Relaxed surfaces of Y2FeCo2 (Cmce)

Miller indices refer to the conventional cell with roughly a = 5.3 Å, b = 9.5 Å, c = 7.1 Å. A slab's termination, or an adsorbate's site, needn't be the most stable one. Unless it was free, the lattice is the bulk crystal's, which may come from another functional.

A (010) slab (16 Co, 8 Fe and 16 Y atoms), relaxed in r2SCAN:
40
Lattice="5.3629 0 0 0 7.1236 0 0 0 32.6566" pbc="T T F"
Y 0 0.493 7.702
Y 2.681 3.069 7.702
Co 1.341 5.343 8.616
Co 4.022 5.343 8.616
Fe 2.681 0.018 9.244
Fe 0 3.544 9.244
Co 1.341 1.781 9.851
Co 4.022 1.781 9.851
Y 2.681 4.245 10.813
Y 0 6.44 10.813
Y 2.681 0.682 12.387
Y 0 2.88 12.387
Co 1.341 5.343 13.233
Co 4.022 5.343 13.233
Fe 0 0.017 13.944
Fe 2.681 3.545 13.944
Co 1.341 1.781 14.706
Co 4.022 1.781 14.706
Y 0 4.235 15.527
Y 2.681 6.45 15.527
Y 0 0.673 17.129
Y 2.681 2.889 17.129
Co 1.341 5.343 17.951
Co 4.022 5.343 17.951
Fe 0 3.579 18.714
Fe 2.681 7.107 18.714
Co 1.341 1.781 19.424
Co 4.022 1.781 19.424
Y 2.681 4.244 20.269
Y 0 6.441 20.269
Y 2.681 0.683 21.843
Y 0 2.879 21.843
Co 1.341 5.343 22.807
Co 4.022 5.343 22.807
Fe 2.681 3.579 23.413
Fe 0 7.106 23.413
Co 1.341 1.781 24.041
Co 4.022 1.781 24.041
Y 0 4.055 24.955
Y 2.681 6.63 24.955

A (021) slab (24 Co, 12 Fe and 24 Y atoms), relaxed in r2SCAN:
60
Lattice="5.3629 0 0 0 17.1118 0 0 0 27.137" pbc="T T F"
Fe 2.681 14.704 7.849
Y 2.681 0.599 7.901
Y 0 9.224 8.065
Y 0 13.081 8.458
Y 2.681 4.725 8.574
Co 1.199 15.673 9.24
Co 4.164 15.673 9.24
Co 1.195 7.02 9.416
Co 4.168 7.02 9.416
Fe 0 0.584 9.652
Fe 2.681 8.821 9.722
Co 1.489 10.89 9.724
Co 3.873 10.89 9.724
Co 1.508 2.402 9.808
Co 3.855 2.402 9.808
Y 2.681 13.446 10.607
Y 0 4.734 10.707
Y 2.681 0.13 11.196
Fe 0 11.886 11.267
Y 0 8.708 11.362
Fe 2.681 3.459 11.668
Y 2.681 6.578 11.859
Y 0 15.183 11.883
Y 2.681 10.552 12.409
Y 0 1.827 12.489
Co 1.15 12.843 13.193
Co 4.212 12.843 13.193
Co 1.173 4.371 13.299
Co 4.19 4.371 13.299
Fe 2.681 14.64 13.494
Fe 0 6.458 13.643
Co 1.509 16.728 13.837
Co 3.854 16.728 13.837
Co 1.531 8.256 13.944
Co 3.832 8.256 13.944
Y 2.681 2.161 14.647
Y 0 10.547 14.728
Y 2.681 5.916 15.253
Y 0 14.521 15.277
Fe 0 0.527 15.468
Y 2.681 12.391 15.775
Y 0 3.857 15.941
Fe 2.681 9.213 15.871
Y 2.681 16.364 16.429
Y 0 7.653 16.53
Co 1.174 1.585 17.329
Co 4.189 1.585 17.329
Co 1.192 10.209 17.413
Co 4.171 10.209 17.413
Fe 0 12.279 17.415
Fe 2.681 3.403 17.484
Co 1.487 14.079 17.72
Co 3.876 14.079 17.72
Co 1.482 5.426 17.896
Co 3.88 5.426 17.896
Y 0 16.374 18.563
Y 2.681 8.018 18.679
Y 2.681 11.875 19.072
Y 0 3.388 19.235
Fe 0 6.395 19.288
